Relaxed point defects in SbTe3O13H3 (R3m)

Each is one defect in a periodic cell, named by the atoms that it adds and removes. Nearby atoms may have rearranged, and its site needn't be the most stable one. Unless it was free, the lattice is the bulk crystal's, which may come from another functional.

O in place of one Sb atom (H12O53Sb3Te12, charge -1), loosely relaxed in r2SCAN:
80
Lattice="-7.1226 -4.1122 5.8581 0 8.2245 5.8581 -7.1226 4.1122 -5.8581" pbc="T T T"
O -7.12 4.12 -5.063
Te -7.122 2.042 -2.831
Te -8.914 5.145 -2.825
Te -5.331 5.143 -2.826
O -8.504 3.313 -2.485
O -5.737 3.311 -2.483
O -7.121 5.704 -2.48
O -7.122 1.708 -0.983
O -9.205 5.31 -0.979
O -5.039 5.31 -0.979
H -7.123 3.156 -0.149
H -7.947 4.584 -0.144
H -6.298 4.584 -0.143
Sb -7.123 -0.024 0.035
Sb -10.704 6.177 0.039
Sb -3.539 6.179 0.038
O -7.123 4.107 0.191
O -13.018 0.711 1.102
O -1.224 0.713 1.104
O -8.552 0.86 1.057
O -5.693 0.861 1.055
O -10.658 4.497 1.059
O -3.585 4.498 1.059
O -9.223 6.972 1.058
O -5.019 6.973 1.059
O -7.122 10.904 1.105
O -10.736 0.462 2.49
O -3.508 0.462 2.488
O -12.093 2.807 2.496
O -2.149 2.809 2.495
O -9.284 2.866 2.536
O -4.959 2.865 2.535
O -7.122 6.603 2.537
O -8.476 9.064 2.491
O -5.765 9.063 2.493
Te -8.904 1.029 2.903
Te -5.34 1.027 2.901
Te -10.687 4.111 2.907
Te -3.557 4.111 2.907
Te -8.902 7.195 2.904
Te -5.342 7.194 2.906
O -8.548 -0.789 3.249
O -5.696 -0.791 3.246
O -10.654 7.797 3.247
O -7.122 1.599 3.348
O -12.083 5.328 3.252
O -2.162 5.329 3.252
O -3.59 7.795 3.251
O -9.3 5.367 3.351
O -4.946 5.365 3.351
O -7.121 -2.413 4.729
O -12.774 7.378 4.73
O -1.467 7.378 4.731
O -9.32 1.195 4.752
O -4.923 1.193 4.751
O -10.75 3.668 4.756
O -3.496 3.667 4.756
O -8.552 7.473 4.753
O -5.694 7.471 4.753
H -7.121 -1.527 5.259
H -12.005 6.935 5.26
H -2.234 6.936 5.261
H -7.898 0.298 5.797
H -6.346 0.299 5.797
H -3.428 5.347 5.801
H -10.824 5.354 5.795
H -10.046 6.697 5.794
H -4.205 6.69 5.804
O -10.894 6.292 6.047
O -7.121 -0.232 6.05
O -3.358 6.284 6.056
O -9.233 2.893 6.906
O -5.011 2.89 6.906
O -7.124 6.55 6.903
O -7.122 2.507 8.379
O -8.516 4.918 8.379
O -5.732 4.916 8.376
Te -8.893 3.091 8.764
Te -5.351 3.09 8.764
Te -7.123 6.157 8.761

O in place of one Sb atom (H12O53Sb3Te12, charge -3), loosely relaxed in r2SCAN:
80
Lattice="-7.1226 -4.1122 5.8581 0 8.2245 5.8581 -7.1226 4.1122 -5.8581" pbc="T T T"
O -7.12 4.462 -4.878
Te -8.894 5.145 -2.86
Te -5.347 5.143 -2.863
O -8.514 3.296 -2.688
O -5.727 3.293 -2.699
O -7.12 5.651 -2.311
O -7.118 1.707 -1.2
O -9.287 5.19 -1.003
O -4.954 5.185 -1.006
H -7.119 2.84 -0.527
H -7.925 4.346 -0.222
H -6.315 4.346 -0.224
Sb -7.12 0.051 -0.043
O -7.12 3.819 0.027
Sb -10.704 6.127 0.048
Sb -3.54 6.123 0.048
O -7.135 10.324 0.876
O -8.524 0.948 1.013
O -5.716 0.945 1.015
O -13.066 1.156 1.115
O -1.177 1.154 1.118
O -10.732 4.484 1.127
O -3.509 4.481 1.127
O -9.229 6.882 1.097
O -5.02 6.871 1.094
O -10.713 0.546 2.422
O -3.529 0.545 2.428
O -9.282 2.905 2.573
O -4.96 2.903 2.573
O -7.124 6.553 2.58
O -8.574 8.97 2.631
O -5.679 8.966 2.614
Te -7.125 10.226 2.646
O -12.109 2.877 2.682
O -2.132 2.88 2.685
Te -8.911 1.06 2.869
Te -5.332 1.059 2.87
Te -8.903 7.156 2.946
Te -5.344 7.154 2.942
Te -10.708 4.123 2.99
Te -3.536 4.123 2.99
O -8.559 -0.768 3.18
O -5.686 -0.769 3.186
O -7.122 1.608 3.33
O -10.673 7.746 3.281
O -3.574 7.75 3.269
O -9.296 5.339 3.412
O -4.952 5.337 3.415
O -12.082 5.363 3.376
O -2.166 5.368 3.378
O -7.124 -2.368 4.668
O -9.29 1.197 4.742
O -4.953 1.198 4.742
O -12.837 7.512 4.735
O -1.411 7.52 4.732
O -10.706 3.668 4.842
O -3.539 3.671 4.842
O -8.556 7.393 4.809
O -5.685 7.399 4.805
H -7.123 -1.498 5.186
H -12.171 7.032 5.304
H -2.074 7.035 5.303
H -7.896 0.37 5.721
H -6.345 0.369 5.721
H -10.09 6.68 5.846
H -4.159 6.682 5.847
H -10.937 5.388 5.936
H -3.311 5.392 5.945
O -7.121 -0.154 5.995
O -10.951 6.336 6.144
O -3.298 6.341 6.148
O -9.229 2.831 6.944
O -5.013 2.833 6.946
O -7.117 6.622 6.879
O -8.503 4.918 8.317
O -5.739 4.917 8.322
O -7.123 2.495 8.396
Te -7.123 6.18 8.703
Te -8.885 3.102 8.793
Te -5.36 3.098 8.794

O in place of one Sb atom (H12O53Sb3Te12, charge -5), loosely relaxed in r2SCAN:
80
Lattice="-7.1226 -4.1122 5.8581 0 8.2245 5.8581 -7.1226 4.1122 -5.8581" pbc="T T T"
Te -7.079 2.147 -2.904
O -7.091 5.824 -2.601
O -8.477 3.372 -2.531
O -5.697 3.399 -2.52
O -9.115 5.418 -1.184
O -5.032 5.483 -1.178
O -7.088 1.807 -1.016
H -7.871 4.83 -0.486
H -6.167 4.864 -0.499
H -7.019 3.439 -0.3
O -8.374 9.518 -0.239
O -7.024 4.406 -0.07
Sb -10.537 6.203 -0.06
Sb -7.107 0.125 0.032
O -8.114 10.819 0.326
O -1.429 0.813 0.97
O -12.688 0.873 0.969
O -10.447 4.581 1.047
O -3.793 4.563 0.999
O -6.913 10.728 1.022
O -5.691 0.936 1.122
O -8.493 0.97 1.128
O -9.136 7.014 1.079
O -5.042 7.055 1.08
O -2.264 2.888 2.374
O -11.955 2.969 2.464
O -10.604 0.537 2.622
O -3.569 0.462 2.618
O -5.02 2.916 2.618
O -9.15 2.972 2.632
O -7.104 6.669 2.624
O -8.484 9.106 2.579
O -5.715 9.093 2.613
Te -12.45 1.119 2.714
Te -1.725 1.087 2.698
Te -10.6 4.185 2.904
Te -3.581 4.154 2.857
Te -8.884 7.283 2.939
Te -8.859 1.107 2.989
Te -5.314 1.055 2.974
Te -5.311 7.257 2.96
O -2.178 5.332 3.075
O -12.002 5.418 3.148
O -8.484 -0.71 3.325
O -10.67 7.84 3.3
O -5.74 -0.764 3.354
O -7.081 1.647 3.45
O -4.958 5.409 3.374
O -9.252 5.457 3.412
O -3.583 7.795 3.395
O -13.014 7.363 4.548
O -7.234 -2.619 4.63
O -3.442 3.7 4.702
O -4.916 1.236 4.835
O -9.239 1.316 4.848
O -10.699 3.794 4.774
O -5.716 7.501 4.813
O -8.565 7.565 4.804
H -12.3 7.083 5.192
H -7.172 -1.889 5.307
H -10.861 5.474 5.778
H -10.181 6.861 5.824
H -6.304 0.149 5.872
H -7.845 0.21 5.93
Sb -10.718 2.139 5.867
H -2.21 5.354 5.876
H -4.223 6.7 5.89
O -11.008 6.399 6.043
O -7.088 -0.363 6.132
H -4.365 5.266 6.412
O -3.756 6.017 6.4
O -4.764 3.062 6.828
O -7.05 6.711 6.909
O -9.345 2.991 6.964
O -7.003 2.568 8.005
O -8.494 5.055 8.164
O -5.704 4.99 8.301
Te -5.334 3.14 8.627
Te -7.136 6.207 8.726
Te -8.798 3.153 8.796

O in place of one Sb atom (H12O53Sb3Te12, charge +2, atomic moments summing to 0.8 μB), loosely relaxed in r2SCAN:
80
Lattice="-7.1226 -4.1122 5.8581 0 8.2245 5.8581 -7.1226 4.1122 -5.8581" pbc="T T T"
O -8.491 3.346 -3.033
Te -8.874 5.212 -2.777
Te -5.384 5.238 -2.729
O -5.722 3.365 -2.649
O -7.146 5.639 -2.054
O -7.196 1.757 -1.151
O -9.356 5.132 -0.976
O -4.958 5.263 -0.902
H -7.149 3.055 -0.238
Sb -7.157 0.069 -0.028
H -7.966 4.463 -0.015
H -6.343 4.466 0.013
O -7.502 11.398 0.067
O -7.156 3.95 0.257
O -8.621 0.935 0.947
O -5.691 0.96 0.934
O -6.724 10.409 0.876
O -9.287 6.95 1.005
O -10.869 4.516 1.082
O -3.365 4.572 1.101
O -4.769 7.095 1.13
O -13.559 1.197 1.224
O -0.626 1.32 1.215
O -3.438 0.628 2.333
O -10.83 0.622 2.398
O -7.06 6.664 2.438
O -8.442 9.044 2.391
O -9.348 2.939 2.482
O -4.898 2.944 2.456
O -5.598 9.079 2.626
O -2.019 2.944 2.705
O -12.24 2.958 2.722
Te -7.129 -1.96 2.842
Te -8.939 1.102 2.802
Te -5.336 1.114 2.79
Te -8.858 7.213 2.822
Te -7.062 10.274 2.833
Te -10.729 4.177 2.924
Te -3.508 4.157 2.922
Te -5.289 7.217 2.923
O -5.643 -0.733 3.093
O -8.59 -0.726 3.171
O -7.133 1.659 3.195
O -10.627 7.935 3.165
O -9.302 5.418 3.301
O -4.919 5.39 3.343
O -12.033 5.499 3.414
O -2.132 5.453 3.392
O -3.473 7.768 3.471
O -7.102 -2.38 4.639
O -9.277 1.246 4.67
O -4.991 1.262 4.661
O -8.541 7.455 4.69
O -3.57 3.727 4.803
O -10.666 3.76 4.799
O -5.701 7.406 4.781
O -12.341 7.716 4.804
H -7.103 -1.478 5.188
O -1.516 6.857 5.544
H -7.907 0.272 5.647
H -6.352 0.305 5.644
H -3.9 5.002 5.616
H -10.607 5.221 5.624
H -9.711 6.59 5.588
H -11.334 6.693 5.623
H -4.734 6.476 5.651
O -7.117 -0.234 5.913
Sb -3.663 2.03 5.872
Sb -10.58 2.074 5.85
O -10.54 6.166 5.966
O -4.094 5.86 6.147
H -3.266 6.309 6.396
O -9.045 2.872 6.815
O -7.208 6.611 6.842
O -5.127 2.853 6.909
O -5.814 4.943 8.245
O -8.574 4.954 8.437
Te -8.908 3.127 8.635
Te -5.295 3.21 8.756
O -7.129 2.609 8.988

O in place of one Sb atom (H12O53Sb3Te12, charge +4, atomic moments summing to 2.5 μB), loosely relaxed in r2SCAN:
80
Lattice="-7.1226 -4.1122 5.8581 0 8.2245 5.8581 -7.1226 4.1122 -5.8581" pbc="T T T"
O -8.529 3.358 -3.15
Te -5.323 5.173 -2.88
Te -8.981 5.164 -2.8
O -7.181 5.747 -2.764
O -5.831 3.369 -2.494
O -7.287 1.737 -1.121
O -9.253 5.213 -0.98
O -5.083 5.401 -1.014
H -7.049 3.098 -0.222
H -6.215 4.528 -0.143
H -7.836 4.501 0.055
O -7.639 11.345 0.137
O -6.997 4.006 0.222
O -6.774 10.411 0.89
O -12.65 0.774 1.009
O -5.762 0.809 0.968
O -10.771 4.488 1.036
O -3.524 4.569 1.023
O -9.313 7.01 0.983
O -8.635 0.775 1.067
O -4.878 7.117 1.122
O -3.54 0.461 2.393
O -2.172 2.805 2.423
O -4.983 2.857 2.411
O -7.121 6.673 2.436
O -8.507 9.063 2.409
O -9.318 2.861 2.505
O -10.703 0.381 2.643
O -12.118 2.874 2.557
O -5.62 9.064 2.687
Te -5.371 1.037 2.796
Te -3.61 4.093 2.838
Te -8.911 7.215 2.809
Te -8.923 1.045 2.9
Te -10.692 4.128 2.881
Te -1.839 7.14 2.873
Te -5.356 7.18 2.932
Te -7.09 10.245 2.86
O -5.689 -0.86 3.1
O -10.701 7.892 3.129
O -7.129 1.588 3.303
O -4.987 5.337 3.312
O -2.168 5.308 3.279
O -12.072 5.382 3.322
O -9.311 5.4 3.265
O -8.452 -0.799 3.471
O -3.529 7.674 3.54
O -4.984 1.169 4.675
O -3.577 3.642 4.704
O -8.646 7.462 4.684
O -12.514 7.583 4.723
O -9.233 1.296 4.783
O -10.686 3.763 4.768
O -5.779 7.324 4.793
O -6.312 -2.082 5.202
O -1.452 6.611 5.383
H -7.992 0.932 5.592
H -6.32 0.91 5.564
H -3.916 4.955 5.578
H -10.684 5.214 5.605
H -4.796 6.407 5.635
H -9.818 6.594 5.6
H -11.436 6.668 5.597
Sb -10.683 2.127 5.847
Sb -7.234 8.245 5.793
Sb -3.643 2.024 5.865
O -10.644 6.155 5.959
O -7.141 0.637 6.093
O -4.194 5.755 6.137
H -7.139 -0.335 6.174
O -6.677 -2.69 6.288
H -3.445 6.18 6.59
O -5.163 2.825 6.847
O -7.421 6.514 6.814
O -9.196 3.019 6.898
O -5.879 4.881 8.283
Te -7.17 6.213 8.617
Te -5.332 3.071 8.702
O -7.164 2.458 8.809
O -8.507 4.888 9.092

O in place of one Sb atom (H12O53Sb3Te12, charge -2, atomic moments summing to 0.8 μB), loosely relaxed in r2SCAN:
80
Lattice="-7.1226 -4.1122 5.8581 0 8.2245 5.8581 -7.1226 4.1122 -5.8581" pbc="T T T"
O -7.122 4.368 -4.892
Te -8.907 5.149 -2.867
Te -5.336 5.15 -2.868
O -8.518 3.278 -2.687
O -5.723 3.279 -2.694
O -7.121 5.631 -2.343
O -7.12 1.715 -1.114
O -9.264 5.198 -1.006
O -4.98 5.198 -1.006
H -7.121 3.061 -0.323
H -7.943 4.497 -0.214
H -6.3 4.497 -0.215
Sb -7.122 0.025 -0.008
Sb -10.705 6.125 0.046
Sb -3.539 6.124 0.046
O -7.121 4.001 0.094
O -7.126 10.407 0.941
O -8.529 0.93 1.027
O -5.713 0.928 1.027
O -13.071 1.049 1.103
O -1.175 1.045 1.103
O -10.704 4.479 1.115
O -3.539 4.479 1.116
O -9.21 6.872 1.082
O -5.034 6.868 1.084
O -10.715 0.525 2.437
O -3.528 0.521 2.439
O -8.5 8.967 2.514
O -5.743 8.966 2.513
O -12.113 2.869 2.633
O -9.285 2.89 2.576
O -4.957 2.887 2.574
O -2.131 2.867 2.633
O -7.123 6.534 2.587
Te -7.12 10.232 2.844
Te -8.902 1.046 2.883
Te -5.342 1.044 2.882
Te -8.9 7.148 2.93
Te -5.346 7.146 2.932
Te -10.704 4.12 2.975
Te -3.54 4.118 2.975
O -8.557 -0.781 3.189
O -5.688 -0.782 3.189
O -10.655 7.777 3.242
O -3.59 7.773 3.243
O -7.122 1.606 3.344
O -9.3 5.342 3.421
O -4.949 5.338 3.422
O -12.074 5.362 3.356
O -2.173 5.362 3.356
O -7.123 -2.394 4.68
O -9.302 1.18 4.746
O -4.941 1.179 4.746
O -12.795 7.485 4.739
O -1.45 7.484 4.739
O -10.731 3.657 4.824
O -3.514 3.656 4.824
O -8.561 7.454 4.777
O -5.685 7.452 4.778
H -7.122 -1.517 5.198
H -12.081 7.023 5.28
H -2.164 7.021 5.28
H -7.897 0.329 5.742
H -6.346 0.328 5.743
H -10.056 6.701 5.841
H -4.188 6.7 5.84
H -10.87 5.386 5.895
H -3.375 5.383 5.891
O -7.122 -0.2 6.004
O -10.913 6.331 6.116
O -3.331 6.328 6.115
O -9.232 2.835 6.937
O -5.011 2.834 6.938
O -7.124 6.592 6.88
O -8.509 4.914 8.328
O -5.737 4.914 8.326
O -7.122 2.496 8.416
Te -7.123 6.167 8.721
Te -8.89 3.1 8.786
Te -5.354 3.1 8.786

O in place of one Sb atom (H12O53Sb3Te12, charge -4, atomic moments summing to 0.9 μB), loosely relaxed in r2SCAN:
80
Lattice="-7.1226 -4.1122 5.8581 0 8.2245 5.8581 -7.1226 4.1122 -5.8581" pbc="T T T"
Te -7.043 2.115 -2.975
O -8.456 3.362 -2.775
O -5.7 3.349 -2.467
O -7.099 5.769 -2.459
O -7.143 1.775 -1.074
O -9.181 5.283 -1.136
O -4.989 5.387 -1.11
H -7.98 4.713 -0.449
H -6.294 4.718 -0.394
H -7.107 3.296 -0.333
Sb -7.107 0.112 0.01
O -7.13 4.256 -0.036
Sb -10.587 6.138 -0.013
O -7.813 11.491 0.429
O -6.855 10.442 0.941
O -1.605 1.244 0.957
O -9.15 6.995 1.037
O -12.851 0.826 1.09
O -8.508 0.929 1.092
O -5.688 0.929 1.094
O -10.509 4.523 1.093
O -3.63 4.52 1.092
O -4.96 7.02 1.068
O -7.07 6.689 2.539
O -8.459 9.081 2.529
O -10.618 0.513 2.587
O -3.546 0.462 2.589
O -11.979 2.945 2.587
O -9.153 2.919 2.617
O -4.959 2.884 2.604
O -5.66 9.083 2.597
Te -1.719 1.154 2.73
Te -12.457 1.087 2.802
O -2.14 3.009 2.819
Te -12.412 7.208 2.875
Te -8.856 7.252 2.897
Te -5.285 7.253 2.917
Te -5.295 1.025 2.954
Te -8.863 1.056 2.958
Te -10.578 4.147 2.954
Te -3.596 4.166 2.955
O -10.614 7.853 3.239
O -8.474 -0.765 3.256
O -5.701 -0.81 3.303
O -7.071 1.601 3.403
O -11.923 5.404 3.355
O -9.188 5.421 3.362
O -5.012 5.401 3.373
O -2.286 5.424 3.403
O -3.562 7.824 3.374
O -7.24 -2.673 4.586
O -12.81 7.476 4.674
O -9.215 1.213 4.827
O -4.924 1.193 4.816
O -10.567 3.727 4.821
O -8.513 7.508 4.761
O -5.682 7.476 4.799
O -3.664 3.745 4.857
H -7.178 -1.951 5.269
H -12.099 7.096 5.265
O -1.581 6.807 5.485
H -4.624 6.569 5.637
H -3.878 5.069 5.653
H -7.852 0.11 5.841
H -6.308 0.112 5.812
H -10.779 5.441 5.831
H -10.007 6.777 5.804
Sb -10.652 2.056 5.873
H -2.982 6.433 5.935
O -7.075 -0.423 6.075
O -3.904 6.006 6.074
O -10.848 6.378 6.086
O -4.88 2.837 6.916
O -7.006 6.677 6.87
O -9.245 2.813 6.998
O -8.459 4.996 8.101
O -7.002 2.434 8.304
O -5.706 4.912 8.266
Te -7.104 6.166 8.69
Te -8.802 3.145 8.81

H in place of one O atom (H13O51Sb4Te12, charge +1), loosely relaxed in r2SCAN:
80
Lattice="-7.1226 -4.1122 5.8581 0 8.2245 5.8581 -7.1226 4.1122 -5.8581" pbc="T T T"
Sb -7.136 4.105 -5.842
Te -7.063 2.111 -2.917
O -8.542 3.26 -2.497
O -5.693 3.312 -2.485
O -7.129 5.667 -2.496
O -7.145 1.653 -1.06
O -5.015 5.351 -1.064
O -9.229 5.331 -1.044
H -6.301 4.593 -0.254
H -7.133 3.175 -0.226
H -7.947 4.599 -0.25
Sb -7.097 -0.01 0.043
Sb -10.681 6.186 0.016
Sb -3.558 6.165 0.017
O -7.124 4.125 0.094
O -12.819 0.777 1.085
O -8.543 0.818 1.076
O -5.678 0.839 1.082
O -1.447 0.787 1.084
O -10.642 4.547 1.088
O -3.57 4.509 1.068
O -4.987 6.992 1.087
O -9.237 7.07 1.087
O -7.185 10.635 1.083
O -12.117 2.882 2.53
O -7.119 6.642 2.548
O -5.752 9.017 2.547
O -3.57 0.427 2.591
O -10.689 0.458 2.551
O -2.158 2.85 2.557
O -9.3 2.859 2.552
O -4.958 2.866 2.577
H -8.389 8.963 2.67
Te -7.128 -2.052 2.931
Te -12.463 1.045 2.91
Te -8.904 1.028 2.917
Te -5.35 1.036 2.934
Te -1.79 1.014 2.918
Te -10.698 4.097 2.912
Te -3.551 4.106 2.906
Te -8.912 7.115 2.944
Te -5.315 7.183 2.929
O -8.522 -0.803 3.35
O -2.171 5.369 3.331
O -5.752 -0.789 3.365
O -7.129 1.612 3.353
O -9.278 5.33 3.377
O -12.03 5.399 3.361
O -4.945 5.36 3.359
O -10.651 7.819 3.361
O -3.551 7.781 3.352
O -7.134 -2.442 4.817
O -9.241 1.221 4.799
O -5.011 1.232 4.82
O -10.708 3.723 4.796
O -3.533 3.737 4.801
O -12.789 7.385 4.814
O -8.561 7.42 4.798
O -5.664 7.389 4.806
O -1.439 7.37 4.795
H -7.13 -0.944 5.614
H -7.952 0.479 5.607
H -6.308 0.48 5.616
H -10.707 5.201 5.601
H -3.55 5.215 5.58
H -11.535 6.629 5.606
H -4.369 6.639 5.617
H -2.727 6.641 5.578
H -9.897 6.629 5.654
O -3.541 6.161 5.936
O -7.131 0.005 5.951
O -10.718 6.147 5.957
O -9.251 2.89 6.924
O -4.962 2.918 6.945
O -7.115 6.56 6.938
O -7.106 2.502 8.416
O -8.514 4.918 8.421
O -5.706 4.94 8.449
Te -8.891 3.083 8.76
Te -5.336 3.104 8.777

H in place of one Te atom (H13O52Sb4Te11, charge -5), loosely relaxed in r2SCAN:
80
Lattice="-7.1226 -4.1122 5.8581 0 8.2245 5.8581 -7.1226 4.1122 -5.8581" pbc="T T T"
Sb -7.123 4.106 -5.814
Te -7.068 2.06 -2.9
Te -8.921 5.11 -2.89
O -5.693 3.338 -2.565
O -8.498 3.279 -2.454
O -7.132 5.639 -2.474
O -6.95 1.683 -1.063
O -9.185 5.352 -0.99
O -5.059 5.362 -1.009
H -7.032 3.122 -0.272
H -6.208 4.597 -0.327
H -7.871 4.548 -0.249
Sb -10.685 6.193 0.045
O -7.029 4.088 0.054
Sb -7.149 0.001 0.167
O -8.665 0.777 0.819
O -5.546 0.731 1.08
O -1.481 0.74 1.127
O -12.899 0.9 1.097
O -3.564 4.529 1.127
O -10.786 4.568 1.074
O -4.89 7.009 1.1
O -9.239 7.05 1.088
O -7.14 10.67 1.111
O -7.047 6.635 2.446
O -10.71 0.537 2.509
H -10.045 1.339 2.468
O -9.465 2.728 2.483
O -5.668 9.038 2.513
O -4.876 2.867 2.574
O -2.106 2.859 2.636
O -8.459 9.005 2.644
O -3.57 0.459 2.676
O -12.25 2.967 2.694
Te -12.425 1.079 2.918
Te -10.629 4.026 2.883
Te -3.535 4.099 2.94
Te -8.835 7.146 2.933
Te -5.292 7.211 2.928
Te -7.12 -1.988 2.953
Te -5.446 1.024 2.978
Te -12.403 7.2 2.998
O -8.477 -0.864 3.206
O -9.209 5.309 3.217
O -7.102 1.591 3.276
O -5.616 -0.861 3.426
O -2.138 5.341 3.389
O -11.933 5.393 3.398
O -4.906 5.39 3.39
O -10.603 7.751 3.424
O -3.503 7.752 3.365
O -9.358 1.207 4.747
O -7.174 -2.528 4.83
O -4.955 1.309 4.838
O -8.398 7.163 4.754
O -1.441 7.322 4.845
O -5.654 7.436 4.792
O -10.655 3.773 4.851
O -3.522 3.78 4.852
O -12.753 7.326 4.893
H -8.573 0.808 5.233
H -10.584 5.076 5.503
H -4.477 6.731 5.547
H -3.633 5.281 5.58
H -9.713 6.543 5.589
H -11.352 6.564 5.643
H -2.799 6.696 5.57
H -7.307 -0.794 5.703
H -6.547 0.555 5.714
Sb -10.623 2.036 5.849
O -10.538 6.053 5.916
O -3.638 6.239 5.909
O -7.345 0.113 6.057
O -6.864 6.471 6.922
O -9.19 2.806 6.973
O -4.933 2.983 7.004
O -8.397 4.801 8.38
O -7.043 2.405 8.536
O -5.68 4.907 8.586
Te -8.832 3.043 8.789

H in place of one Te atom (H13O52Sb4Te11, charge -4, atomic moments summing to 0.9 μB), loosely relaxed in r2SCAN:
80
Lattice="-7.1226 -4.1122 5.8581 0 8.2245 5.8581 -7.1226 4.1122 -5.8581" pbc="T T T"
Te -7.125 2.059 -2.884
O -5.756 3.327 -2.504
O -7.166 5.64 -2.462
O -8.553 3.273 -2.45
O -7.116 1.63 -1.014
O -9.213 5.346 -1.001
O -5.075 5.362 -1.003
H -7.889 4.593 -0.252
H -6.215 4.632 -0.314
H -7.059 3.174 -0.218
Sb -0.023 0.025 0.035
O -7.049 4.138 0.074
Sb -10.692 6.2 0.052
O -8.593 0.356 1.104
O -5.571 0.786 1.072
O -1.511 0.751 1.116
O -12.936 0.929 1.092
O -3.571 4.535 1.13
O -10.802 4.575 1.081
O -9.221 7.016 1.09
O -4.884 7.042 1.07
O -7.165 10.702 1.13
O -9.504 2.693 2.439
O -10.766 0.544 2.517
H -10.112 1.391 2.49
O -7.03 6.63 2.472
O -4.879 2.894 2.582
O -2.109 2.862 2.631
O -8.479 8.988 2.609
O -5.695 9.062 2.554
O -3.609 0.476 2.665
O -12.266 2.963 2.716
Te -7.055 -2.013 2.893
O -8.436 -0.816 2.942
Te -12.478 1.076 2.925
Te -10.64 4.018 2.876
Te -3.523 4.111 2.938
Te -8.829 7.121 2.931
Te -5.265 7.23 2.895
Te -1.83 0.998 2.957
Te -5.471 1.073 2.985
Te -12.382 7.187 3.015
O -9.196 5.284 3.237
O -7.119 1.666 3.28
O -3.479 7.797 3.31
O -5.647 -0.824 3.429
O -11.939 5.38 3.421
O -4.874 5.42 3.381
O -2.127 5.362 3.377
O -10.584 7.715 3.463
O -9.373 1.155 4.743
O -7.253 -2.484 4.777
O -4.974 1.329 4.845
O -10.632 3.751 4.833
O -8.388 7.213 4.763
O -1.434 7.352 4.812
O -5.578 7.456 4.766
O -3.504 3.788 4.851
O -12.769 7.337 4.905
H -8.572 0.819 5.236
H -10.591 5.051 5.507
H -2.724 6.672 5.55
H -3.559 5.246 5.573
H -4.383 6.69 5.556
H -7.289 -0.77 5.698
H -6.543 0.592 5.711
H -11.385 6.528 5.675
H -9.752 6.525 5.658
Sb -10.613 2.02 5.846
O -10.569 6.017 5.946
O -3.554 6.208 5.904
O -7.354 0.148 6.023
Sb -7.035 8.133 5.974
O -9.173 2.805 6.948
O -6.688 6.407 6.877
O -4.911 3.008 7.024
O -8.351 4.815 8.318
O -7.027 2.427 8.522
O -5.611 4.916 8.657
Te -8.817 3.059 8.754

H in place of one Sb atom (H13O52Sb3Te12, charge -4), loosely relaxed in r2SCAN:
80
Lattice="-7.1226 -4.1122 5.8581 0 8.2245 5.8581 -7.1226 4.1122 -5.8581" pbc="T T T"
H -6.805 4.895 -4.86
Te -5.381 5.116 -2.93
O -8.535 3.272 -2.477
O -5.725 3.292 -2.476
O -7.119 5.683 -2.351
O -7.138 1.675 -1.135
O -9.264 5.25 -1.085
O -4.99 5.262 -1.037
H -7.168 3.029 -0.423
H -7.995 4.48 -0.357
H -6.359 4.474 -0.302
Sb -7.133 0.034 -0.024
O -7.182 3.983 -0.003
Sb -10.67 6.116 0.003
Sb -3.573 6.133 0.027
O -8.55 0.892 1.047
O -5.736 0.913 1.045
O -7.091 10.655 1.028
O -12.908 0.874 1.115
O -1.237 0.863 1.132
O -10.688 4.476 1.095
O -3.566 4.492 1.107
O -9.208 6.872 1.073
O -5.022 6.912 1.093
O -10.704 0.495 2.504
O -3.578 0.486 2.491
O -8.518 8.955 2.543
O -12.089 2.856 2.633
O -9.272 2.881 2.577
O -4.99 2.889 2.585
O -2.169 2.865 2.63
O -7.118 6.525 2.596
O -5.72 8.969 2.592
Te -7.132 10.289 2.767
Te -8.921 1.031 2.899
Te -5.341 1.037 2.894
Te -1.748 0.989 2.85
Te -8.896 7.162 2.92
Te -5.344 7.17 2.943
Te -10.704 4.1 2.954
Te -3.545 4.099 2.961
O -8.555 -0.794 3.244
O -5.72 -0.789 3.235
O -7.133 1.589 3.346
O -12.08 5.347 3.331
O -2.167 5.35 3.34
O -10.667 7.756 3.26
O -3.571 7.754 3.294
O -9.309 5.344 3.385
O -4.938 5.347 3.395
O -7.128 -2.447 4.692
O -12.851 7.478 4.698
O -1.362 7.474 4.708
O -9.283 1.203 4.769
O -4.982 1.199 4.769
O -10.697 3.682 4.819
O -3.555 3.682 4.827
O -8.564 7.395 4.79
O -5.694 7.387 4.811
H -7.145 -1.592 5.233
H -12.176 7.034 5.297
H -2.032 7.047 5.321
H -7.909 0.318 5.77
H -6.36 0.324 5.753
H -10.072 6.697 5.802
H -4.149 6.701 5.843
H -10.881 5.381 5.868
H -3.353 5.378 5.872
O -7.129 -0.201 6.037
O -10.918 6.323 6.106
O -3.303 6.314 6.128
O -9.261 2.839 6.934
O -4.977 2.828 6.925
O -7.141 6.609 6.902
O -7.122 2.5 8.347
O -8.509 4.904 8.324
O -5.748 4.907 8.315
Te -7.131 6.163 8.732
Te -8.893 3.08 8.778
Te -5.35 3.084 8.761
